Relaxed surfaces of TiMoSb3 (P-4c2)

Miller indices refer to the conventional cell with roughly a = 6.4 Å, c = 10.5 Å. A slab's termination, or an adsorbate's site, needn't be the most stable one. Unless it was free, the lattice is the bulk crystal's, which may come from another functional.

A (102) slab (12 Mo, 36 Sb and 12 Ti atoms), relaxed in r2SCAN with the first 24 atoms held:
60
Lattice="6.3734 0 0 0 16.4387 0 0 0 26.5323" pbc="T T F"
Sb 4.194 7.059 11.133
Sb 2.18 15.278 11.133
Sb 5.286 4.073 11.374
Sb 1.087 12.292 11.374
Sb 4.993 0.592 12.019
Sb 1.381 8.811 12.019
Ti 3.187 2.445 12.7
Ti 0 6.555 12.7
Ti 3.187 10.664 12.7
Ti 0 14.774 12.7
Sb 2.18 4.918 12.877
Sb 4.194 13.137 12.877
Mo 0 3.262 13.703
Mo 3.187 7.376 13.709
Mo 0 11.481 13.703
Mo 3.187 15.596 13.709
Sb 1.087 0.817 14.026
Sb 5.286 9.036 14.026
Sb 4.993 5.43 14.772
Sb 1.381 13.65 14.772
Sb 4.194 2.117 15.158
Sb 2.18 10.336 15.158
Sb 1.087 7.35 15.399
Sb 5.286 15.57 15.399
Sb 1.378 1.007 7.625
Sb 4.995 9.227 7.625
Sb 4.679 5.085 7.795
Sb 1.695 13.305 7.795
Ti 3.292 7.214 8.645
Ti 3.081 15.433 8.645
Ti 6.303 3.16 8.793
Ti 0.07 11.38 8.793
Sb 4.073 1.526 9.061
Sb 2.3 9.746 9.061
Sb 1.017 5.727 9.566
Sb 5.357 13.947 9.566
Mo 6.326 0.025 9.73
Mo 0.048 8.244 9.73
Mo 3.145 4.014 9.853
Mo 3.229 12.233 9.853
Sb 1.247 2.174 10.892
Sb 5.127 10.394 10.892
Sb 1.256 3.823 16.149
Sb 5.118 12.042 16.149
Ti 6.21 1.504 16.82
Ti 0.163 9.723 16.82
Ti 3.022 5.75 17.069
Sb 4.377 8.17 17.129
Ti 3.351 13.969 17.069
Sb 1.996 16.389 17.129
Mo 3.225 2.446 17.645
Mo 3.148 10.665 17.645
Mo 0.395 6.335 17.679
Mo 5.978 14.554 17.679
Sb 5.28 4.08 18.231
Sb 1.094 12.299 18.231
Sb 4.485 0.13 18.753
Sb 1.889 8.349 18.753
Sb 1.823 4.247 19.282
Sb 4.551 12.466 19.282

A (102) slab (12 Mo, 36 Sb and 12 Ti atoms), relaxed in r2SCAN with the first 26 atoms held:
60
Lattice="6.3734 0 0 0 16.4387 0 0 0 26.7735" pbc="T T F"
Sb 4.993 0.488 10.989
Sb 1.381 8.708 10.989
Sb 2.18 5.394 11.374
Sb 4.194 13.614 11.374
Sb 1.087 2.408 11.616
Sb 5.286 10.628 11.616
Sb 4.993 7.146 12.26
Sb 1.381 15.366 12.26
Ti 3.187 0.78 12.941
Ti 0 4.89 12.941
Ti 3.187 9 12.941
Ti 0 13.109 12.941
Sb 4.194 3.253 13.118
Sb 2.18 11.473 13.118
Mo 0 1.597 13.944
Mo 0 9.816 13.944
Mo 3.187 5.712 13.951
Mo 3.187 13.931 13.951
Sb 1.087 7.372 14.267
Sb 5.286 15.591 14.267
Sb 1.381 3.766 15.013
Sb 4.993 11.985 15.013
Sb 2.18 0.452 15.399
Sb 4.194 8.672 15.399
Sb 5.286 5.685 15.64
Sb 1.087 13.905 15.64
Sb 4.177 1.825 7.32
Sb 5.089 15.381 7.584
Sb 1.355 7.593 7.814
Sb 1.62 3.512 8.005
Sb 4.702 11.695 8.006
Ti 3.081 5.599 8.893
Ti 3.217 13.757 8.901
Ti 6.336 1.551 8.967
Ti 6.298 9.768 9.022
Sb 4.12 8.113 9.201
Sb 2.255 16.297 9.24
Sb 0.996 12.302 9.84
Sb 5.36 4.114 9.945
Mo 6.366 6.591 9.945
Mo 0.015 14.828 9.938
Mo 3.243 2.403 10.002
Mo 3.174 10.62 10.033
Sb 1.293 10.374 16.402
Sb 5.137 2.181 16.708
Ti 6.237 8.039 17.022
Ti 3.12 4.05 17.145
Ti 0.308 16.267 17.158
Ti 3.116 12.295 17.303
Sb 2.068 6.525 17.436
Sb 4.454 14.7 17.583
Mo 0.048 4.745 17.757
Mo 2.887 0.636 17.902
Mo 3.288 8.954 17.896
Mo 0.284 12.852 17.86
Sb 5.352 10.553 18.496
Sb 1.228 2.522 18.676
Sb 4.636 6.467 18.926
Sb 1.875 14.707 19.068
Sb 1.939 10.822 19.492

A (113) slab (16 Mo, 48 Sb and 16 Ti atoms), relaxed in r2SCAN with the first 36 atoms held:
80
Lattice="9.0133 0 0 4.5067 17.0452 0 0 0 25.3317" pbc="T T F"
Ti 9.013 6.321 10.781
Sb 4.507 10.257 11.031
Mo 6.76 3.741 11.121
Sb 2.518 7.316 11.148
Sb 11.002 12.959 11.098
Sb 3.942 4.198 11.281
Sb 5.072 15.6 11.331
Sb 2.969 1.166 11.467
Sb 6.044 1.166 11.467
Ti 9.013 1.166 11.467
Sb 9.578 3.779 11.603
Sb 8.448 15.18 11.653
Sb 6.496 6.419 11.836
Sb 7.024 12.062 11.786
Mo 11.267 15.637 11.813
Sb 9.013 9.121 11.903
Ti 4.507 13.057 12.153
Mo 11.267 10.477 12.493
Ti 4.507 7.902 12.839
Mo 2.253 5.327 13.185
Ti 4.507 2.747 13.525
Sb 9.013 6.682 13.775
Sb 6.496 9.384 13.842
Mo 2.253 0.167 13.865
Sb 7.024 3.741 13.892
Sb 8.448 0.623 14.025
Sb 9.578 12.025 14.075
Sb 6.044 14.637 14.211
Ti 9.013 14.637 14.211
Sb 11.982 14.637 14.211
Sb 5.072 0.204 14.347
Sb 3.942 11.606 14.397
Sb 2.518 8.488 14.53
Sb 1.989 2.844 14.58
Sb 4.507 5.547 14.647
Mo 6.76 12.062 14.557
Sb 6.778 16.59 7.838
Sb 8.675 13.388 8.065
Sb 7.164 10.291 8.154
Sb 10.791 9.9 8.255
Ti 4.447 9.956 8.347
Sb 1.585 4.741 8.436
Sb 8.428 7.535 8.39
Mo 11.173 12.537 8.438
Sb 5.132 2.156 8.525
Mo 2.268 7.284 8.547
Sb 4.879 12.607 8.529
Sb 8.985 1.283 8.611
Sb 7.327 4.73 8.645
Ti 4.367 4.708 8.727
Sb 4.974 7.348 8.695
Ti 4.548 15.299 8.682
Sb 10.945 15.352 8.821
Mo 2.427 2.338 9.254
Ti 8.853 16.816 9.542
Mo 6.734 14.201 9.744
Ti 9.091 11.316 9.941
Mo 6.77 8.83 10.474
Ti 8.974 9.433 14.961
Mo 6.742 6.984 15.227
Ti 9.053 4.324 15.837
Mo 6.769 1.677 15.851
Ti 4.318 16.148 16.197
Mo 11.045 13.525 16.337
Sb 2.245 0.431 16.72
Sb 4.679 3.085 16.803
Sb 8.203 13.723 16.792
Sb 4.906 8.44 16.971
Sb 7.174 10.971 17.025
Ti 4.317 11.149 16.996
Sb 10.503 16.187 16.987
Mo 11.241 8.494 17.135
Sb 10.554 11.019 17.162
Mo 2.042 3.312 17.276
Ti 4.296 5.826 17.299
Sb 8.384 8.09 17.318
Sb 6.931 5.186 17.402
Sb 8.801 1.942 17.541
Sb 4.562 13.778 17.452
Sb 1.643 5.908 17.64

A (112) slab (16 Mo, 48 Sb and 16 Ti atoms), relaxed in r2SCAN with the first 31 atoms held:
80
Lattice="9.0133 0 0 0 13.7473 0 0 0 28.3114" pbc="T T F"
Ti 0 6.843 11.606
Sb 1.538 13.716 11.606
Ti 4.507 13.716 11.606
Sb 7.476 13.716 11.606
Sb 5.072 11.13 11.994
Sb 1.989 8.496 12.293
Sb 8.448 10.783 12.393
Mo 6.76 4.388 12.459
Mo 2.253 11.262 12.459
Sb 4.507 5.834 12.767
Sb 7.024 7.755 13.147
Ti 0 1.928 13.308
Ti 4.507 8.802 13.308
Sb 2.518 2.976 13.469
Sb 0 4.896 13.848
Mo 2.253 6.342 14.156
Mo 6.76 13.216 14.156
Sb 3.942 13.695 14.222
Sb 6.496 2.235 14.322
Sb 0.565 13.348 14.621
Ti 4.507 3.888 15.009
Ti 0 10.761 15.009
Sb 2.969 10.761 15.009
Sb 6.044 10.761 15.009
Sb 0.565 8.175 15.397
Sb 6.496 5.541 15.696
Sb 3.942 7.828 15.796
Mo 2.253 1.434 15.862
Mo 6.76 8.307 15.862
Sb 0 2.88 16.17
Sb 2.518 4.8 16.549
Sb 4.497 6.726 7.184
Sb 0.408 5.697 7.393
Mo 6.85 5.426 7.562
Sb 7.08 8.266 7.719
Sb 5.905 3.012 7.885
Ti 8.661 2.953 8.156
Sb 2.448 3.612 8.167
Sb 0.296 0.379 8.445
Ti 4.965 9.712 8.632
Sb 6.696 11.747 8.69
Sb 3.801 0.388 8.932
Mo 2.463 6.732 8.877
Mo 6.631 0.822 9.3
Sb 0.327 8.842 9.438
Sb 2.823 11.333 9.604
Ti 4.414 5.049 9.675
Ti 0.104 11.811 9.961
Sb 7.058 5.883 10.114
Sb 4.391 7.827 10.52
Mo 6.699 9.335 10.573
Mo 2.294 2.383 10.719
Sb 8.359 2.819 10.776
Sb 5.1 2.61 11.044
Sb 1.962 5.094 11.019
Ti 8.986 5.839 16.748
Ti 4.54 12.66 16.765
Sb 7.017 0.153 16.874
Sb 4.476 1.923 17.168
Mo 6.714 3.415 17.485
Mo 2.027 10.3 17.532
Sb 8.168 10.674 17.497
Sb 1.919 13.09 17.705
Ti 4.352 7.797 18.406
Sb 7.233 7.789 18.575
Sb 4.693 10.458 18.569
Ti 9.006 1.024 18.703
Sb 1.522 7.876 18.752
Sb 4.902 5.215 18.929
Mo 6.603 12.343 19.03
Mo 2.185 5.322 19.109
Sb 8.328 5.013 19.276
Ti 4.167 2.772 19.71
Sb 4.486 0.01 19.784
Ti 8.808 9.852 19.871
Sb 6.795 2.083 19.995
Sb 1.553 2.94 20.216
Mo 1.859 0.288 20.29
Sb 2.14 11.136 20.353
Sb 8.577 12.7 20.77

A (110) slab (12 Mo, 36 Sb and 12 Ti atoms), relaxed in r2SCAN with the first 20 atoms held:
60
Lattice="9.0133 0 0 0 10.3802 0 0 0 27.7685" pbc="T T F"
Sb 5.072 6.087 11.857
Sb 3.942 9.484 11.857
Mo 2.253 1.302 12.121
Mo 6.76 3.889 12.121
Mo 2.253 6.492 12.121
Mo 6.76 9.079 12.121
Sb 8.448 6.087 12.385
Sb 0.565 9.484 12.385
Sb 4.507 2.595 12.837
Sb 7.024 0.896 13.809
Sb 1.989 4.294 13.809
Ti 4.507 0 14.374
Ti 0 2.595 14.374
Ti 4.507 5.19 14.374
Ti 0 7.785 14.374
Sb 2.969 7.785 14.374
Sb 6.044 7.785 14.374
Sb 1.989 0.896 14.939
Sb 7.024 4.294 14.939
Sb 4.507 2.595 15.912
Sb 8.429 6.383 6.721
Sb 0.584 9.187 6.721
Sb 3.694 5.906 7.214
Sb 5.319 9.665 7.214
Mo 7.697 0.284 7.849
Mo 1.316 4.906 7.849
Mo 5.98 7.075 7.783
Mo 3.034 8.495 7.783
Sb 0 2.595 7.916
Sb 2.872 0.605 9.297
Sb 6.142 4.585 9.297
Ti 8.803 5.232 9.731
Sb 1.51 7.487 9.713
Ti 4.507 7.785 9.739
Sb 7.503 8.083 9.713
Ti 0.21 10.339 9.731
Ti 4.507 2.595 10.105
Sb 6.609 0.862 10.368
Sb 2.404 4.329 10.368
Sb 0 2.595 11.305
Sb 0.635 6.215 16.507
Sb 8.378 9.355 16.507
Mo 6.752 1.322 16.658
Mo 2.261 3.868 16.658
Mo 6.772 6.577 16.688
Mo 2.242 8.994 16.688
Sb 3.907 6.112 16.877
Sb 5.107 9.459 16.877
Sb 0 2.595 17.409
Sb 2.463 0.87 18.292
Sb 6.55 4.32 18.292
Ti 4.507 2.595 18.665
Ti 4.507 7.785 18.784
Ti 8.979 0.093 18.935
Ti 0.035 5.097 18.935
Sb 7.267 7.329 19.326
Sb 1.746 8.242 19.326
Sb 6.403 0.822 19.447
Sb 2.611 4.368 19.447
Sb 0 2.595 20.433
